Relaxed point defects in Sr4Bi2O (I4mm)

Each is one defect in a periodic cell, named by the atoms that it adds and removes. Nearby atoms may have rearranged, and its site needn't be the most stable one. Unless it was free, the lattice is the bulk crystal's, which may come from another functional.

One interstitial B atom (BBi16O8Sr32, charge +1), relaxed in r2SCAN+rVV10:
57
Lattice="-9.9889 0 0 0 -9.9889 0 -4.9945 -4.9945 17.528" pbc="T T T"
Sr -9.798 -4.996 0.019
Sr -5.227 -4.989 0.044
Bi -2.525 -7.33 0.416
Bi -2.52 -2.66 0.409
Bi -7.504 -7.513 0.465
Bi -7.507 -2.476 0.462
O -10.035 -9.99 2.573
O -4.974 -9.989 2.587
O -9.984 -4.998 2.769
O -5.027 -4.994 2.769
Sr -7.504 -9.991 2.859
Sr -2.507 -9.99 2.878
Sr -9.99 -7.493 2.891
Sr -5.016 -7.494 2.898
Sr -2.509 -4.995 2.892
Sr -9.989 -2.5 2.88
Sr -5.018 -2.497 2.894
Sr -7.506 -4.994 2.98
Bi -7.5 -7.521 5.337
Bi -2.504 -7.516 5.317
Bi -7.502 -2.47 5.34
Bi -2.503 -2.475 5.316
Sr -10 -4.999 5.91
Sr -4.994 -4.997 5.908
Sr -9.99 -9.991 5.984
Sr -5.003 -9.988 5.978
Sr -12.478 -7.487 8.802
Sr -7.486 -7.477 8.806
Sr -12.478 -2.51 8.796
Sr -7.486 -2.519 8.804
Bi -9.983 -4.996 9.234
Bi -4.984 -4.996 9.233
Bi -9.984 -9.996 9.259
Bi -4.981 -9.996 9.251
O -12.475 -12.492 11.532
O -7.482 -12.485 11.506
O -12.474 -7.496 11.527
O -7.48 -7.502 11.507
Sr -12.475 -9.992 11.632
Sr -7.479 -9.994 11.621
Sr -4.986 -7.488 11.65
Sr -12.476 -4.999 11.646
Sr -9.977 -12.501 11.658
Sr -4.985 -12.498 11.654
Sr -9.976 -7.484 11.655
Sr -7.481 -4.997 11.684
Bi -9.998 -9.994 14.12
Bi -4.933 -9.994 14.098
Bi -9.963 -5.004 14.103
Bi -4.996 -5 14.099
Sr -12.47 -12.531 14.618
Sr -7.472 -12.383 14.636
Sr -7.469 -7.595 14.632
Sr -12.483 -7.457 14.627
B -7.499 -9.976 16.447
Sr -14.963 -4.995 17.508
Sr -10.031 -5 17.512

One interstitial B atom (BBi16O8Sr32, charge -1, atomic moments summing to 0.9 μB), relaxed in r2SCAN+rVV10:
57
Lattice="-9.9889 0 0 0 -9.9889 0 -4.9945 -4.9945 17.528" pbc="T T T"
Bi -7.49 -7.489 0.38
Bi -2.495 -7.498 0.383
Bi -7.49 -2.498 0.381
Bi -2.493 -2.491 0.383
O -9.986 -4.995 2.538
O -4.99 -4.995 2.536
O -9.972 -9.989 2.667
O -5.003 -9.989 2.667
Sr -2.493 -4.993 2.735
Sr -7.488 -9.988 2.791
Sr -2.494 -9.989 2.756
Sr -9.969 -7.478 2.808
Sr -5.009 -7.477 2.807
Sr -9.967 -2.512 2.807
Sr -5.011 -2.513 2.809
Sr -7.489 -4.995 2.895
Bi -2.493 -7.591 5.167
Bi -2.491 -2.404 5.165
Bi -7.488 -7.461 5.311
Bi -7.486 -2.531 5.313
Sr -9.933 -9.994 5.799
Sr -5.042 -9.989 5.799
Sr -10.314 -5.002 6.069
Sr -4.662 -4.993 6.07
B -2.51 -4.997 8.324
Sr -2.493 -12.317 8.549
Sr -2.507 -7.664 8.547
Sr -7.49 -7.475 8.761
Sr -7.501 -2.512 8.764
Bi -9.989 -9.982 9.203
Bi -5 -9.997 9.203
Bi -9.92 -4.992 9.276
Bi -5.071 -4.994 9.276
O -7.494 -12.48 11.506
O -7.494 -7.504 11.503
Sr -12.488 -4.997 11.503
Sr -7.493 -9.991 11.625
Sr -9.993 -12.487 11.658
Sr -4.993 -12.489 11.658
Sr -12.487 -9.993 11.685
Sr -9.995 -7.493 11.655
Sr -4.994 -7.495 11.657
Sr -7.493 -4.997 11.683
O -12.487 -12.485 11.866
O -12.49 -7.502 11.866
Bi -9.961 -9.989 14.06
Bi -5.022 -9.994 14.061
Bi -9.964 -4.995 14.063
Bi -5.02 -4.998 14.063
Sr -12.486 -12.534 14.486
Sr -12.488 -7.449 14.486
Sr -7.491 -12.485 14.619
Sr -7.489 -7.499 14.617
Sr -14.927 -9.987 17.477
Sr -10.042 -9.987 17.478
Sr -14.952 -4.994 17.483
Sr -10.018 -4.994 17.483

One interstitial B atom (BBi16O8Sr32, charge -3), loosely relaxed in r2SCAN+rVV10:
57
Lattice="-9.9889 0 0 0 -9.9889 0 -4.9945 -4.9945 17.528" pbc="T T T"
Bi -7.455 -7.492 0.349
Bi -2.462 -7.483 0.359
Bi -7.457 -2.49 0.356
Bi -2.459 -2.5 0.355
O -9.953 -4.991 2.415
O -4.96 -4.991 2.5
O -9.933 -9.985 2.597
O -4.966 -9.987 2.554
Sr -2.454 -9.987 2.677
Sr -2.451 -4.991 2.722
Sr -7.453 -9.983 2.767
Sr -9.944 -7.454 2.813
Sr -4.965 -7.477 2.77
Sr -9.948 -2.528 2.819
Sr -4.962 -2.505 2.773
Sr -7.473 -4.992 2.89
Bi -2.494 -7.632 5.126
Bi -2.486 -2.36 5.143
Bi -7.435 -7.519 5.221
Bi -7.436 -2.459 5.209
Sr -9.956 -9.983 5.778
Sr -4.99 -9.986 5.777
Sr -4.715 -5.004 6.052
Sr -10.939 -4.996 6.55
B -3 -5.011 8.304
Sr -7.497 -7.468 8.534
Sr -7.527 -2.525 8.519
Sr -2.593 -12.344 8.648
Sr -2.576 -7.671 8.601
Bi -9.909 -9.973 9.183
Bi -5.118 -10.001 9.205
Bi -5.282 -4.985 9.287
Bi -9.589 -5.001 9.413
Sr -12.469 -5.004 11.236
Sr -12.462 -9.993 11.633
O -12.473 -12.48 11.735
Sr -9.95 -12.522 11.661
Sr -4.999 -12.496 11.692
Sr -7.493 -9.995 11.716
Sr -9.951 -7.463 11.663
Sr -4.997 -7.489 11.686
O -12.476 -7.508 11.764
Sr -7.419 -4.998 11.845
O -7.472 -12.456 12.033
O -7.467 -7.531 12.027
Bi -10.016 -9.992 14.091
Bi -4.932 -9.993 14.082
Bi -10 -5.001 14.109
Bi -4.904 -5.002 14.125
Sr -12.466 -7.425 14.448
Sr -12.462 -12.562 14.451
Sr -7.477 -12.463 14.553
Sr -7.469 -7.519 14.55
Sr -14.901 -9.986 17.448
Sr -9.97 -4.994 17.444
Sr -10.003 -9.985 17.464
Sr -14.927 -4.992 17.462

One interstitial B atom (BBi16O8Sr32, charge -2, atomic moments summing to 0.5 μB), relaxed in r2SCAN+rVV10:
57
Lattice="-9.9889 0 0 0 -9.9889 0 -4.9945 -4.9945 17.528" pbc="T T T"
Bi -7.481 -7.508 0.371
Bi -2.483 -7.512 0.37
Bi -7.48 -2.497 0.369
Bi -2.485 -2.498 0.372
O -9.985 -5.003 2.452
O -4.987 -5.006 2.517
O -4.991 -10.002 2.639
O -9.967 -10.001 2.673
Sr -2.484 -10.005 2.722
Sr -2.484 -5.003 2.72
Sr -7.481 -10.001 2.776
Sr -9.973 -7.476 2.806
Sr -4.994 -7.492 2.774
Sr -9.971 -2.534 2.814
Sr -4.999 -2.522 2.79
Sr -7.5 -5.005 2.883
Bi -2.51 -7.613 5.169
Bi -7.478 -7.507 5.222
Bi -7.48 -2.513 5.239
Bi -2.516 -2.405 5.166
Sr -9.971 -10.005 5.759
Sr -5.004 -10.003 5.78
Sr -4.769 -5.02 6.023
Sr -10.693 -4.99 6.344
B -2.969 -4.944 8.362
Sr -7.498 -7.526 8.54
Sr -7.49 -2.503 8.553
Sr -12.456 -12.343 8.691
Sr -2.524 -7.554 8.659
Bi -9.906 -9.96 9.196
Bi -5.044 -9.989 9.205
Bi -5.263 -5.029 9.245
Bi -9.634 -5 9.37
Sr -12.48 -4.969 11.322
O -12.456 -12.455 11.645
Sr -12.448 -9.97 11.622
Sr -9.934 -12.502 11.671
Sr -4.978 -12.481 11.663
Sr -7.468 -9.982 11.7
O -12.468 -7.489 11.697
Sr -9.945 -7.457 11.673
Sr -4.983 -7.488 11.684
Sr -7.425 -4.997 11.811
O -7.452 -12.46 11.976
O -7.453 -7.516 12.008
Bi -10.003 -9.985 14.064
Bi -4.918 -9.991 14.062
Bi -9.991 -4.984 14.076
Bi -4.905 -4.983 14.083
Sr -12.448 -12.535 14.477
Sr -7.463 -12.454 14.535
Sr -7.467 -7.525 14.542
Sr -12.451 -7.414 14.466
Sr -14.929 -9.995 17.451
Sr -10.021 -9.995 17.467
Sr -14.954 -5.004 17.462
Sr -9.991 -5.006 17.455

One interstitial B atom (BBi16O8Sr32, atomic moments summing to 0.5 μB), relaxed in r2SCAN+rVV10:
57
Lattice="-9.9889 0 0 0 -9.9889 0 -4.9945 -4.9945 17.528" pbc="T T T"
Bi -7.491 -7.502 0.407
Bi -2.497 -7.5 0.426
Bi -7.49 -2.489 0.409
Bi -2.496 -2.491 0.427
O -9.991 -4.997 2.599
O -4.99 -4.996 2.607
O -9.97 -9.992 2.726
O -5.01 -9.99 2.734
Sr -7.49 -9.99 2.811
Sr -2.496 -9.991 2.763
Sr -9.974 -7.482 2.82
Sr -5.008 -7.479 2.822
Sr -2.495 -4.997 2.759
Sr -9.973 -2.512 2.819
Sr -5.008 -2.512 2.823
Sr -7.492 -4.998 2.891
Bi -2.493 -7.567 5.167
Bi -2.493 -2.43 5.167
Bi -7.491 -7.458 5.319
Bi -7.487 -2.539 5.318
Sr -9.944 -9.995 5.74
Sr -5.033 -9.988 5.738
Sr -10.259 -4.998 5.964
Sr -4.722 -5 5.961
B -2.503 -4.998 7.997
Sr -2.506 -12.279 8.482
Sr -2.496 -7.7 8.483
Sr -7.496 -12.443 8.748
Sr -7.487 -7.534 8.746
Bi -10.007 -9.987 9.172
Bi -4.979 -9.991 9.168
Bi -10.148 -4.992 9.267
Bi -4.841 -4.99 9.265
O -7.492 -12.506 11.318
O -7.49 -7.471 11.312
Sr -7.491 -9.989 11.585
Sr -7.491 -4.995 11.63
Sr -9.998 -12.471 11.662
Sr -4.988 -12.47 11.66
Sr -12.487 -9.991 11.721
Sr -9.997 -7.507 11.66
Sr -4.986 -7.508 11.657
Sr -12.487 -4.995 11.722
O -12.488 -12.476 11.944
O -12.486 -7.505 11.94
Bi -9.916 -9.989 14.079
Bi -5.065 -9.991 14.081
Bi -9.924 -4.995 14.086
Bi -5.056 -4.995 14.086
Sr -12.485 -12.489 14.541
Sr -12.483 -7.491 14.539
Sr -7.491 -12.484 14.704
Sr -7.491 -7.497 14.704
Sr -14.937 -9.991 17.512
Sr -10.035 -9.99 17.514
Sr -14.957 -4.995 17.491
Sr -10.015 -4.997 17.491

One interstitial B atom (BBi16O8Sr32, charge +2, atomic moments summing to 0.6 μB), relaxed in r2SCAN+rVV10:
57
Lattice="-9.9889 0 0 0 -9.9889 0 -4.9945 -4.9945 17.528" pbc="T T T"
Bi -7.493 -7.521 0.436
Bi -7.495 -2.448 0.43
Bi -2.505 -7.535 0.521
Bi -2.504 -2.432 0.513
Sr -7.498 -4.981 2.809
Sr -7.496 -9.975 2.923
Sr -2.502 -9.981 2.94
Sr -9.977 -7.481 2.901
Sr -5.015 -7.482 2.907
O -9.982 -4.98 2.9
Sr -2.503 -4.979 2.867
Sr -9.978 -2.477 2.895
Sr -5.014 -2.477 2.897
O -5.012 -4.98 2.956
O -10.029 -9.97 3.239
O -4.963 -9.97 3.242
Bi -7.496 -7.475 5.297
Bi -7.498 -2.485 5.295
Bi -2.497 -2.642 5.389
Bi -2.506 -7.277 5.465
Sr -9.849 -4.972 5.721
Sr -5.15 -4.965 5.694
Sr -9.941 -9.981 5.802
Sr -5.047 -9.985 5.8
B -2.516 -5.042 7.212
Sr -7.487 -12.453 8.686
Sr -2.49 -12.369 8.664
Sr -7.492 -7.545 8.684
Sr -12.472 -7.663 8.764
Bi -4.789 -5.015 9.042
Bi -10.169 -5.01 9.061
Bi -10.001 -10.012 9.211
Bi -4.973 -10.009 9.208
O -7.484 -12.532 11.277
O -7.484 -7.474 11.26
Sr -7.487 -5.009 11.537
Sr -9.979 -12.488 11.598
Sr -4.992 -12.488 11.599
Sr -7.485 -10.004 11.575
Sr -9.974 -7.518 11.596
Sr -4.998 -7.521 11.595
Sr -12.48 -5.009 11.634
Sr -12.481 -10.012 11.693
O -12.481 -7.518 11.701
O -12.481 -12.498 11.805
Bi -9.918 -5.01 13.972
Bi -5.053 -5.013 13.973
Bi -9.929 -9.997 14.053
Bi -5.041 -9.998 14.058
Sr -12.484 -12.48 14.487
Sr -12.482 -7.523 14.498
Sr -7.483 -12.477 14.691
Sr -7.482 -7.523 14.696
Sr -10.014 -4.983 17.305
Sr -4.979 -4.982 17.306
Sr -10.013 -9.982 17.44
Sr -4.981 -9.982 17.466
